Relaxed structures: P21212 Pd7Se4(100) on Im-3m W(110)

2 cells of Pd7Se4(100) on 15 of W(110), with [001] along [1-13]; the film is strained by +0.7% and −4.0% in the plane and +2.7% along its normal. The learned potential PET-MAD placed the film on the substrate, for up to three pairs of terminations. DFT then relaxed up to 6 Å on each side of the interface, with the rest of the substrate held and the rest of the film rigid, and the same atoms of each slab alone.

The interface (56 Pd, 32 Se and 90 W atoms), relaxed in r2SCAN+rVV10:
178
Lattice="0.9119 5.1584 0 -20.0614 2.5792 0 0 0 40.32" pbc="T T F"
W -10.03 1.292 7.102
W -7.294 1.292 7.102
W -4.559 1.292 7.102
W -1.823 1.292 7.102
W -19.149 3.871 7.102
W -16.413 3.871 7.102
W -13.677 3.871 7.102
W -10.942 3.872 7.102
W -8.206 3.871 7.102
W -5.47 3.871 7.102
W -2.735 3.871 7.102
W 0.001 3.872 7.102
W -17.325 6.451 7.102
W -14.589 6.451 7.102
W -11.854 6.451 7.102
W 0.001 0.001 9.253
W -17.324 2.58 9.253
W -14.589 2.58 9.253
W -11.853 2.58 9.253
W -9.118 2.58 9.253
W -6.382 2.58 9.253
W -3.646 2.58 9.253
W -0.911 2.58 9.253
W -18.236 5.16 9.253
W -15.501 5.16 9.253
W -12.765 5.16 9.253
W -10.029 5.16 9.253
W -7.294 5.16 9.253
W -4.558 5.16 9.253
W -1.823 5.16 9.253
W -10.031 1.29 11.481
W -7.295 1.29 11.481
W -4.559 1.29 11.481
W -1.824 1.29 11.481
W -19.149 3.869 11.481
W -16.414 3.869 11.481
W -13.678 3.869 11.481
W -10.943 3.869 11.481
W -8.207 3.869 11.481
W -5.471 3.869 11.481
W -2.736 3.869 11.481
W 0 3.869 11.481
W -17.326 6.448 11.481
W -14.59 6.448 11.481
W -11.854 6.448 11.481
W -17.336 2.575 13.712
W -14.591 2.574 13.701
W -11.85 2.577 13.704
W -9.113 2.576 13.703
W -6.377 2.582 13.718
W -3.643 2.582 13.728
W -0.911 2.578 13.73
W -18.245 5.154 13.723
W -15.507 5.153 13.711
W -12.763 5.154 13.699
W -10.023 5.154 13.708
W -7.287 5.157 13.716
W -4.552 5.16 13.719
W -1.82 5.158 13.723
W 0.908 5.154 13.727
W -7.285 1.29 15.943
W -16.406 3.852 15.932
W -13.667 3.852 15.922
W -10.931 3.866 15.934
W -14.587 6.439 15.919
W -11.849 6.434 15.923
W -9.119 6.444 15.927
W -4.548 1.298 15.957
W -1.81 1.287 15.973
W -19.148 3.847 15.977
W -8.198 3.884 15.954
W -5.474 3.869 15.974
W -2.724 3.875 15.97
W 0.006 3.86 15.99
W -17.327 6.43 15.96
W -17.27 2.527 18.148
W -14.557 2.544 18.142
W -9.092 2.524 18.074
W -6.439 2.587 18.144
W -15.44 5.103 18.13
W -12.782 5.157 18.077
W -0.91 2.518 18.208
W -11.844 2.584 18.163
W -3.641 2.626 18.192
W -18.201 5.065 18.15
W -10.025 5.154 18.193
W -7.285 5.196 18.196
W -4.548 5.194 18.159
W -1.8 5.177 18.155
W -19.134 7.711 18.259
Se -4.878 1.529 20.197
Pd -11.972 6.385 20.202
Se -17.401 6.615 20.223
Pd -9.985 1.393 20.331
Se -10.966 3.802 20.258
Pd -8.412 3.78 20.262
Pd -13.836 3.955 20.273
Se -0.511 4.01 20.251
Pd -5.725 4.092 20.306
Pd -16.66 4.184 20.26
Pd -14.796 6.651 20.32
Pd -19.534 4.143 20.435
Pd -3.006 4.294 20.434
Pd -2.324 1.587 20.463
Se -7.02 5.899 21.488
Pd 0.001 5.13 22.323
Pd -6.309 2.361 22.381
Pd -17.64 2.694 22.377
Se -12.868 5.755 22.376
Se -15.44 3.86 22.455
Se -4.307 3.825 22.619
Pd -18.164 5.553 22.668
Pd -10.515 6.566 22.754
Pd -8.263 4.439 22.964
Pd -3.084 1.908 23.426
Pd -14.974 5.996 23.615
Se -19.546 3.826 23.729
Pd -11.529 4.117 23.734
Se -9.63 2.653 23.856
Pd -13.915 2.675 24.014
Pd -0.764 3.2 24.161
Pd -4.426 5.598 24.281
Se -1.816 5.202 24.94
Pd -7.418 2.361 25.019
Se -6.826 4.921 25.009
Se -16.99 6.051 24.98
Pd -17.466 3.482 25.118
Se -11.608 6.245 25.203
Pd -8.985 6.062 25.565
Pd -19.015 7.352 25.565
Pd -3.392 3.52 25.88
Pd -13.423 4.809 25.88
Se -5.195 1.94 26.195
Se -15.226 3.229 26.195
Pd -1.486 1.654 26.35
Pd -11.517 2.944 26.35
Pd -6.302 3.838 27.212
Pd -16.332 5.127 27.212
Se 0.143 3.26 27.268
Se -9.887 4.549 27.268
Pd -8.719 2.519 27.668
Pd -18.749 3.809 27.668
Pd -4.076 5.373 27.908
Pd -14.107 6.663 27.908
Pd -2.07 3.44 28.542
Pd -12.1 4.729 28.542
Se -2.591 0.881 28.55
Se -12.622 2.171 28.55
Se -6.648 5.814 28.555
Se -16.679 7.104 28.555
Pd 0.431 4.852 29.134
Pd -9.6 6.142 29.134
Pd -5.984 2.246 29.466
Pd -16.015 3.535 29.466
Se -4.197 3.806 29.837
Se -14.227 5.095 29.837
Pd -7.862 4.202 29.867
Pd -17.892 5.491 29.867
Se -9.619 2.678 30.685
Se -19.65 3.968 30.685
Pd -3.178 1.756 30.826
Pd -13.208 3.046 30.826
Pd -0.931 3.265 31.168
Pd -10.962 4.554 31.168
Pd -4.521 5.59 31.529
Pd -14.552 6.879 31.529
Pd -7.409 2.446 32.003
Pd -17.44 3.735 32.003
Se -6.944 4.93 32.099
Se -16.975 6.219 32.099
Pd -9.074 6.075 32.299
Pd -19.105 7.365 32.299
Se -1.537 5.218 32.484
Se -11.567 6.508 32.484
Pd -3.373 3.541 32.786
Pd -13.404 4.831 32.786
Se -5.284 2.135 33.241
Se -15.314 3.425 33.241

The strained slab of P21212 Pd7Se4(100) alone (56 Pd and 32 Se atoms), relaxed in r2SCAN+rVV10:
88
Lattice="0.9119 5.1584 0 -20.0614 2.5792 0 0 0 26.88" pbc="T T F"
Se -17.572 2.509 6.632
Se -11.013 3.531 6.752
Pd -11.464 6.523 7.008
Se -0.429 3.538 7.213
Pd -15.286 2.003 7.421
Se -4.294 1.249 7.623
Pd -18.972 4.286 7.573
Pd -9.282 5.069 7.645
Pd -16.452 5.462 7.609
Pd -4.837 4.393 7.741
Pd -1.919 1.91 8.22
Pd -9.432 2.417 8.21
Pd -13.013 3.691 8.157
Se -6.903 5.704 8.203
Pd -2.206 4.613 8.864
Pd 0.599 4.845 8.935
Se -12.826 5.961 8.966
Se -15.363 3.892 9.101
Pd -6.09 2.176 9.193
Pd -17.483 2.564 9.283
Pd -7.963 4.171 9.827
Pd -10.566 6.58 9.786
Se -4.255 3.608 9.936
Pd -17.943 5.344 9.892
Pd -14.812 5.887 10.576
Pd -3.084 1.656 10.723
Se -19.531 3.661 10.702
Se -9.604 2.658 10.846
Pd -11.537 4.128 10.781
Pd -0.694 3.125 10.913
Pd -14.069 2.844 10.975
Pd -4.488 5.51 11.364
Pd -7.391 2.295 11.969
Pd -17.39 3.416 12.046
Se -6.861 4.85 11.956
Se -16.844 6.049 11.994
Se -1.622 4.982 12.102
Se -11.685 6.322 12.076
Pd -8.95 6.028 12.571
Pd -18.981 7.318 12.571
Pd -3.357 3.485 12.886
Pd -13.388 4.775 12.886
Se -5.161 1.905 13.201
Se -15.191 3.195 13.201
Pd -1.452 1.62 13.356
Pd -11.483 2.909 13.356
Pd -6.267 3.804 14.218
Pd -16.298 5.093 14.218
Se 0.178 3.225 14.275
Se -9.853 4.515 14.275
Pd -8.684 2.485 14.674
Pd -18.715 3.775 14.674
Pd -4.042 5.339 14.914
Pd -14.072 6.629 14.914
Pd -2.035 3.406 15.548
Pd -12.066 4.695 15.548
Se -2.557 0.847 15.556
Se -12.587 2.137 15.556
Se -6.614 5.78 15.561
Se -16.645 7.069 15.561
Pd 0.465 4.818 16.14
Pd -9.565 6.107 16.14
Pd -5.95 2.211 16.472
Pd -15.981 3.501 16.472
Se -4.162 3.771 16.843
Se -14.193 5.061 16.843
Pd -7.827 4.167 16.873
Pd -17.858 5.457 16.873
Se -9.585 2.644 17.691
Se -19.616 3.933 17.691
Pd -3.143 1.722 17.832
Pd -13.174 3.012 17.832
Pd -0.897 3.23 18.174
Pd -10.927 4.52 18.174
Pd -4.487 5.555 18.536
Pd -14.517 6.845 18.536
Pd -7.375 2.412 19.009
Pd -17.405 3.701 19.009
Se -6.909 4.895 19.105
Se -16.94 6.185 19.105
Pd -9.04 6.041 19.305
Pd -19.07 7.33 19.305
Se -1.502 5.184 19.49
Se -11.533 6.474 19.49
Pd -3.339 3.507 19.793
Pd -13.37 4.797 19.793
Se -5.249 2.101 20.247
Se -15.28 3.391 20.247

The interface (56 Pd, 32 Se and 90 W atoms), relaxed in r2SCAN+rVV10:
178
Lattice="0.9119 5.1584 0 -20.0614 2.5792 0 0 0 40.32" pbc="T T F"
W -10.03 1.292 7.098
W -7.294 1.292 7.098
W -4.559 1.292 7.098
W -1.823 1.292 7.098
W -19.149 3.871 7.098
W -16.413 3.871 7.098
W -13.677 3.871 7.098
W -10.942 3.872 7.098
W -8.206 3.871 7.098
W -5.47 3.871 7.098
W -2.735 3.871 7.098
W 0.001 3.872 7.098
W -17.325 6.451 7.098
W -14.589 6.451 7.098
W -11.854 6.451 7.098
W 0.001 0.001 9.249
W -17.324 2.58 9.249
W -14.589 2.58 9.249
W -11.853 2.58 9.249
W -9.118 2.58 9.249
W -6.382 2.58 9.249
W -3.646 2.58 9.249
W -0.911 2.58 9.249
W -18.236 5.16 9.249
W -15.501 5.16 9.249
W -12.765 5.16 9.249
W -10.029 5.16 9.249
W -7.294 5.16 9.249
W -4.558 5.16 9.249
W -1.823 5.16 9.249
W -10.031 1.29 11.477
W -7.295 1.29 11.477
W -4.559 1.29 11.477
W -1.824 1.29 11.477
W -19.149 3.869 11.477
W -16.414 3.869 11.477
W -13.678 3.869 11.477
W -10.943 3.869 11.477
W -8.207 3.869 11.477
W -5.471 3.869 11.477
W -2.736 3.869 11.477
W 0 3.869 11.477
W -17.326 6.448 11.477
W -14.59 6.448 11.477
W -11.854 6.448 11.477
W -17.32 2.574 13.713
W -14.595 2.58 13.711
W -11.855 2.581 13.7
W -9.114 2.582 13.714
W -6.382 2.577 13.715
W -3.652 2.573 13.709
W -0.912 2.571 13.701
W -1.825 5.149 13.704
W -18.233 5.154 13.72
W -15.508 5.159 13.718
W -12.771 5.159 13.706
W -10.025 5.16 13.706
W -7.291 5.156 13.712
W -4.564 5.154 13.711
W -19.142 7.728 13.714
W -10.017 1.302 15.934
W -7.283 1.279 15.947
W -1.833 1.262 15.913
W -19.142 3.852 15.932
W -13.687 3.878 15.935
W -10.934 3.892 15.928
W -2.742 3.855 15.932
W 0.01 3.866 15.944
W -11.858 6.447 15.914
W -4.561 1.261 15.954
W -5.47 3.848 15.96
W -16.402 3.861 15.97
W -8.206 3.87 15.97
W -17.317 6.432 15.983
W -14.593 6.439 15.965
W -0.949 2.484 18.045
W -11.833 2.549 18.054
W -6.381 2.577 18.147
W -18.299 5.179 18.143
W -7.303 5.248 18.139
W -14.524 2.524 18.158
W -3.625 2.494 18.168
W -20.031 2.614 18.192
W -17.338 2.63 18.162
W -9.144 2.63 18.189
W -12.746 5.093 18.151
W -4.529 5.086 18.215
W -1.794 5.06 18.156
W -10.032 5.212 18.154
W -15.486 5.131 18.268
Pd -0.087 3.654 20.072
Se -4.602 1.3 20.223
Pd -11.087 3.752 20.204
Se -16.943 4.212 20.213
Se -6.082 4.15 20.184
Pd -11.809 6.526 20.208
Pd -1.885 1.373 20.29
Se -14.42 6.483 20.253
Pd -7.815 1.823 20.413
Pd -13.869 3.986 20.409
Pd -2.886 4.082 20.38
Pd -8.586 4.657 20.39
Pd -17.496 6.673 20.459
Se -9.963 1.977 21.546
Se -19.923 3.225 21.489
Pd -16.079 2.775 22.147
Pd -10.584 5.469 22.393
Se -2.4 2.725 22.55
Se -12.502 3.98 22.525
Pd -0.633 4.348 22.506
Pd -18.622 5.028 22.576
Pd -8.578 3.519 22.87
Pd -3.492 4.639 23.46
Se -7.074 5.399 23.498
Pd -13.568 5.927 23.461
Se -17.059 6.721 23.463
Pd -15.956 4.708 24.05
Pd -5.889 3.43 24.05
Pd -12.255 2.236 24.205
Pd -2.158 1.056 24.301
Se 0.298 1.714 24.848
Se -4.88 1.395 24.86
Se -14.924 2.693 24.875
Se -9.834 2.899 24.937
Pd -9.193 5.469 24.928
Pd -19.214 6.799 24.906
Pd -7.668 1.754 25.454
Pd -17.699 3.043 25.454
Pd -3.235 3.007 25.767
Pd -13.266 4.296 25.767
Se -1.436 4.591 26.079
Se -11.467 5.88 26.079
Pd -5.139 4.87 26.24
Pd -15.17 6.159 26.24
Pd -0.332 2.693 27.098
Pd -10.363 3.983 27.098
Se -6.774 3.272 27.159
Se -16.805 4.561 27.159
Pd -7.946 5.298 27.554
Pd -17.977 6.587 27.554
Pd -2.552 1.153 27.796
Pd -12.582 2.443 27.796
Se 0.006 0.715 28.447
Se -10.025 2.005 28.447
Pd -4.548 3.075 28.412
Pd -14.579 4.364 28.412
Se -4.015 5.619 28.457
Se -14.046 6.908 28.457
Pd -7.065 1.652 28.983
Pd -17.096 2.941 28.983
Pd -0.652 4.282 29.377
Pd -10.683 5.572 29.377
Se -2.438 2.718 29.744
Pd -8.784 3.625 29.744
Se -12.469 4.008 29.744
Pd -18.814 4.914 29.744
Se -7.062 5.195 30.583
Se -17.093 6.485 30.583
Pd -3.436 4.755 30.755
Pd -13.467 6.045 30.755
Pd -5.805 3.214 30.889
Pd -15.835 4.504 30.889
Pd -2.087 0.964 31.46
Pd -12.118 2.254 31.46
Pd -9.224 5.394 31.917
Pd -19.254 6.684 31.917
Se -9.686 2.92 31.977
Se -19.717 4.209 31.977
Pd -7.593 1.734 32.307
Pd -17.624 3.023 32.307
Se -4.978 1.474 32.39
Se -15.008 2.763 32.39
Pd -3.082 3.032 32.823
Pd -13.113 4.322 32.823
Pd -5.224 4.624 33.056
Pd -15.255 5.914 33.056
Se -1.234 4.499 33.248
Se -11.265 5.788 33.248

The strained slab of P21212 Pd7Se4(100) alone (56 Pd and 32 Se atoms), relaxed in r2SCAN+rVV10:
88
Lattice="0.9119 5.1584 0 -20.0614 2.5792 0 0 0 26.88" pbc="T T F"
Se -6.545 3.2 6.794
Se -16.576 4.489 6.794
Pd -0.366 2.812 6.995
Pd -10.397 4.102 6.995
Pd -7.846 5.122 7.335
Pd -17.877 6.411 7.334
Pd -2.556 1.123 7.613
Pd -12.587 2.412 7.613
Se 0.106 0.701 7.988
Se -9.925 1.991 7.988
Se -3.972 5.584 8.114
Se -14.003 6.874 8.115
Pd -4.575 3.141 8.235
Pd -14.606 4.431 8.234
Pd -7.048 1.654 8.585
Pd -17.079 2.943 8.584
Pd -0.515 4.362 9.155
Pd -10.546 5.652 9.155
Se -2.302 2.755 9.376
Pd -8.68 3.643 9.441
Se -12.333 4.045 9.376
Pd -18.711 4.932 9.441
Pd -3.467 4.64 10.378
Se -7.052 5.32 10.359
Pd -13.498 5.93 10.379
Se -17.083 6.61 10.358
Pd -5.898 3.289 10.79
Pd -15.929 4.579 10.79
Pd -2.123 1.014 11.064
Pd -12.154 2.304 11.064
Se -9.724 2.941 11.647
Se -19.755 4.231 11.647
Pd -9.196 5.48 11.7
Pd -19.226 6.77 11.7
Se -4.848 1.387 11.771
Se -14.879 2.677 11.771
Pd -7.643 1.717 12.268
Pd -17.674 3.007 12.268
Pd -3.21 2.97 12.58
Pd -13.241 4.26 12.58
Se -1.411 4.554 12.892
Se -11.442 5.844 12.892
Pd -5.114 4.833 13.053
Pd -15.145 6.123 13.053
Pd -0.307 2.657 13.912
Pd -10.338 3.947 13.912
Se -6.749 3.235 13.973
Se -16.779 4.525 13.973
Pd -7.921 5.261 14.368
Pd -17.952 6.551 14.368
Pd -2.527 1.117 14.609
Pd -12.557 2.406 14.609
Pd -4.523 3.038 15.226
Pd -14.554 4.328 15.226
Se 0.031 0.679 15.261
Se -10 1.969 15.261
Se -3.99 5.582 15.271
Se -14.021 6.872 15.271
Pd -7.04 1.615 15.797
Pd -17.07 2.905 15.797
Pd -0.627 4.246 16.191
Pd -10.658 5.535 16.191
Se -2.413 2.682 16.558
Pd -8.759 3.589 16.558
Se -12.444 3.971 16.558
Pd -18.789 4.878 16.558
Se -7.037 5.159 17.396
Se -17.067 6.448 17.396
Pd -3.411 4.719 17.568
Pd -13.442 6.008 17.568
Pd -5.78 3.178 17.703
Pd -15.81 4.467 17.703
Pd -2.062 0.928 18.273
Pd -12.093 2.217 18.273
Pd -9.199 5.358 18.73
Pd -19.229 6.647 18.73
Se -9.661 2.883 18.791
Se -19.692 4.173 18.791
Pd -7.568 1.697 19.12
Pd -17.599 2.987 19.12
Se -4.953 1.437 19.203
Se -14.983 2.727 19.203
Pd -3.058 2.996 19.637
Pd -13.088 4.285 19.637
Pd -5.199 4.588 19.87
Pd -15.23 5.877 19.87
Se -1.209 4.462 20.062
Se -11.24 5.752 20.062

The interface (56 Pd, 32 Se and 90 W atoms), relaxed in r2SCAN+rVV10:
178
Lattice="0.9119 5.1584 0 -20.0614 2.5792 0 0 0 40.32" pbc="T T F"
W -10.03 1.292 6.933
W -7.294 1.292 6.933
W -4.559 1.292 6.933
W -1.823 1.292 6.933
W -19.149 3.871 6.933
W -16.413 3.871 6.933
W -13.677 3.871 6.933
W -10.942 3.872 6.933
W -8.206 3.871 6.933
W -5.47 3.871 6.933
W -2.735 3.871 6.933
W 0.001 3.872 6.933
W -17.325 6.451 6.933
W -14.589 6.451 6.933
W -11.854 6.451 6.933
W 0.001 0.001 9.084
W -17.324 2.58 9.084
W -14.589 2.58 9.084
W -11.853 2.58 9.084
W -9.118 2.58 9.084
W -6.382 2.58 9.084
W -3.646 2.58 9.084
W -0.911 2.58 9.084
W -18.236 5.16 9.084
W -15.501 5.16 9.084
W -12.765 5.16 9.084
W -10.029 5.16 9.084
W -7.294 5.16 9.084
W -4.558 5.16 9.084
W -1.823 5.16 9.084
W -10.031 1.29 11.312
W -7.295 1.29 11.312
W -4.559 1.29 11.312
W -1.824 1.29 11.312
W -19.149 3.869 11.312
W -16.414 3.869 11.312
W -13.678 3.869 11.312
W -10.943 3.869 11.312
W -8.207 3.869 11.312
W -5.471 3.869 11.312
W -2.736 3.869 11.312
W 0 3.869 11.312
W -17.326 6.448 11.312
W -14.59 6.448 11.312
W -11.854 6.448 11.312
W -0.001 0 13.541
W -17.32 2.575 13.538
W -14.59 2.579 13.545
W -6.38 2.585 13.541
W -0.913 2.582 13.548
W -18.237 5.156 13.535
W -15.499 5.159 13.539
W -10.038 5.166 13.547
W -7.299 5.168 13.54
W -4.553 5.167 13.546
W -1.821 5.161 13.546
W -11.86 2.584 13.553
W -9.128 2.589 13.553
W -3.639 2.584 13.555
W -12.767 5.158 13.554
W -19.142 3.845 15.747
W -7.291 1.308 15.753
W -4.531 1.304 15.79
W -1.81 1.29 15.794
W -16.412 3.851 15.772
W -13.697 3.869 15.787
W -10.952 3.874 15.814
W -8.22 3.878 15.77
W -5.464 3.895 15.757
W -2.744 3.884 15.812
W 0 3.876 15.775
W -17.32 6.442 15.76
W -14.591 6.435 15.788
W -11.871 6.449 15.785
W -9.131 6.447 15.794
W -17.311 2.588 17.949
W -6.346 2.58 17.904
W -0.88 2.587 17.904
W -11.908 2.654 17.946
W -18.215 5.129 17.935
W -7.256 5.149 17.95
W -9.09 2.545 18.029
W -20 2.575 17.994
W -14.635 2.571 18.036
W -3.652 2.645 17.989
W -15.523 5.139 17.98
W -12.781 5.179 18.037
W -10.051 5.193 18.011
W -4.567 5.234 18.012
W -1.802 5.143 18.084
Se -1.212 0.956 20.015
Se -10.636 1.868 19.962
Se -8.333 4.1 20
Pd -7.303 1.51 20.068
Pd -5.805 3.921 20.072
Pd -2.031 3.244 20.227
Se -3.381 5.285 20.248
Se -17.887 6.184 20.177
Pd -18.414 3.611 20.332
Pd -14.418 4.095 20.27
Pd -11.541 4.259 20.271
Se -13.024 6.442 20.334
Pd -15.482 6.673 20.295
Pd 0.483 4.466 21.807
Pd -9.379 5.57 21.899
Se -16.298 3.438 21.965
Pd -4.119 3.415 22.037
Se -6.217 2.165 22.2
Pd -12.724 2.621 22.192
Pd -2.629 1.123 22.27
Pd -17.646 5.254 22.844
Se -1.415 3.318 22.934
Se -11.477 4.636 22.914
Pd -7.493 3.981 23.092
Pd -10.047 2.784 23.448
Pd 0.037 1.455 23.477
Pd -15.412 6.754 23.634
Pd -5.276 5.417 23.716
Se -18.173 7.102 24.335
Se -13.987 2.2 24.353
Pd -13.427 4.742 24.444
Se -8.216 5.882 24.372
Se -3.858 0.889 24.452
Pd -3.31 3.437 24.591
Pd -0.796 4.897 24.796
Pd -10.888 6.204 24.782
Pd -7.438 2.268 25.25
Pd -17.469 3.558 25.25
Se -5.639 3.852 25.562
Se -15.67 5.142 25.562
Pd -9.342 4.131 25.722
Pd -19.373 5.421 25.722
Se -0.946 1.243 26.642
Pd -4.535 1.955 26.581
Se -10.977 2.533 26.642
Pd -14.566 3.244 26.581
Pd -2.119 3.269 27.037
Pd -12.149 4.559 27.037
Pd -5.843 5.573 27.279
Pd -15.874 6.863 27.279
Pd -8.794 2.342 27.946
Pd -18.825 3.632 27.946
Se -8.266 4.897 27.924
Se -18.297 6.186 27.924
Se -3.164 5.194 27.983
Se -13.195 6.484 27.983
Pd -0.364 4.787 28.511
Pd -10.395 6.077 28.511
Pd -4.808 3.604 28.877
Pd -14.839 4.894 28.877
Se -6.601 1.996 29.183
Se -16.632 3.285 29.183
Pd -2.849 1.744 29.262
Pd -12.88 3.033 29.262
Pd -7.627 4.005 30.142
Pd -17.658 5.294 30.142
Se -1.17 3.255 30.281
Se -11.2 4.545 30.281
Pd 0.008 1.157 30.445
Pd -10.022 2.446 30.445
Pd -5.472 5.488 31.005
Pd -15.503 6.778 31.005
Se -3.982 1.074 31.399
Se -14.013 2.364 31.399
Pd -3.395 3.509 31.523
Pd -13.426 4.798 31.523
Se -7.925 6.007 31.769
Se -17.956 7.297 31.769
Pd -1.03 5.128 31.869
Pd -11.06 6.418 31.869
Pd -9.491 4.284 32.314
Pd -19.521 5.573 32.314
Pd -7.334 2.67 32.455
Pd -17.364 3.96 32.455
Se -5.312 3.969 33.092
Se -15.342 5.258 33.092
Pd -5.254 1.332 33.421
Pd -15.284 2.622 33.421

The strained slab of P21212 Pd7Se4(100) alone (56 Pd and 32 Se atoms), relaxed in r2SCAN+rVV10:
88
Lattice="0.9119 5.1584 0 -20.0614 2.5792 0 0 0 26.88" pbc="T T F"
Se -0.801 1.43 6.539
Se -10.831 2.721 6.54
Pd -2.138 3.328 7.108
Pd -12.169 4.618 7.109
Pd -5.927 5.638 7.323
Pd -15.959 6.927 7.322
Se -3.36 5.418 7.446
Se -13.391 6.709 7.445
Se -8.264 5.018 7.761
Se -18.295 6.306 7.761
Pd -8.792 2.562 7.865
Pd -18.824 3.85 7.864
Pd -0.356 4.963 8.262
Pd -10.386 6.254 8.262
Pd -4.68 3.712 8.619
Pd -14.711 5.002 8.62
Pd -2.977 1.7 9.028
Se -6.494 2.175 8.997
Pd -13.008 2.99 9.028
Se -16.525 3.464 8.996
Se -1.303 3.369 9.94
Se -11.334 4.659 9.939
Pd -7.726 4.022 9.991
Pd -17.758 5.311 9.99
Pd -0.13 1.352 10.393
Pd -10.16 2.642 10.393
Pd -5.461 5.527 10.629
Pd -15.493 6.817 10.629
Se -3.966 0.985 11.238
Se -13.997 2.275 11.238
Pd -3.435 3.542 11.265
Pd -13.466 4.832 11.265
Se -8.196 5.913 11.381
Se -18.226 7.202 11.381
Pd -0.966 4.907 11.857
Pd -10.996 6.197 11.856
Pd -7.464 2.329 12.17
Pd -17.495 3.619 12.17
Se -5.665 3.913 12.482
Se -15.696 5.203 12.482
Pd -9.369 4.192 12.643
Pd -19.399 5.482 12.643
Pd -4.561 2.016 13.502
Pd -14.592 3.305 13.502
Se -0.972 1.304 13.562
Se -11.003 2.594 13.562
Pd -2.145 3.33 13.957
Pd -12.176 4.62 13.957
Pd -5.869 5.634 14.199
Pd -15.9 6.924 14.199
Se -8.292 4.958 14.844
Se -18.323 6.247 14.844
Pd -8.82 2.403 14.866
Pd -18.851 3.693 14.866
Se -3.191 5.255 14.904
Se -13.221 6.545 14.904
Pd -0.39 4.848 15.431
Pd -10.421 6.138 15.431
Pd -4.834 3.665 15.798
Pd -14.865 4.955 15.798
Se -6.627 2.057 16.104
Se -16.658 3.346 16.104
Pd -2.875 1.805 16.183
Pd -12.906 3.094 16.183
Pd -7.653 4.066 17.062
Pd -17.684 5.355 17.062
Se -1.196 3.316 17.202
Se -11.227 4.606 17.202
Pd -0.018 1.218 17.365
Pd -10.048 2.507 17.365
Pd -5.498 5.549 17.926
Pd -15.529 6.839 17.926
Se -4.009 1.135 18.32
Se -14.039 2.425 18.32
Pd -3.422 3.57 18.444
Pd -13.452 4.859 18.444
Se -7.951 6.068 18.69
Se -17.982 7.358 18.69
Pd -1.056 5.189 18.789
Pd -11.087 6.479 18.789
Pd 0.514 3.055 19.235
Pd -9.517 4.345 19.235
Pd -7.36 2.731 19.375
Pd -17.391 4.021 19.375
Se -5.338 4.03 20.012
Se -15.368 5.319 20.012
Pd -5.28 1.393 20.341
Pd -15.311 2.683 20.341
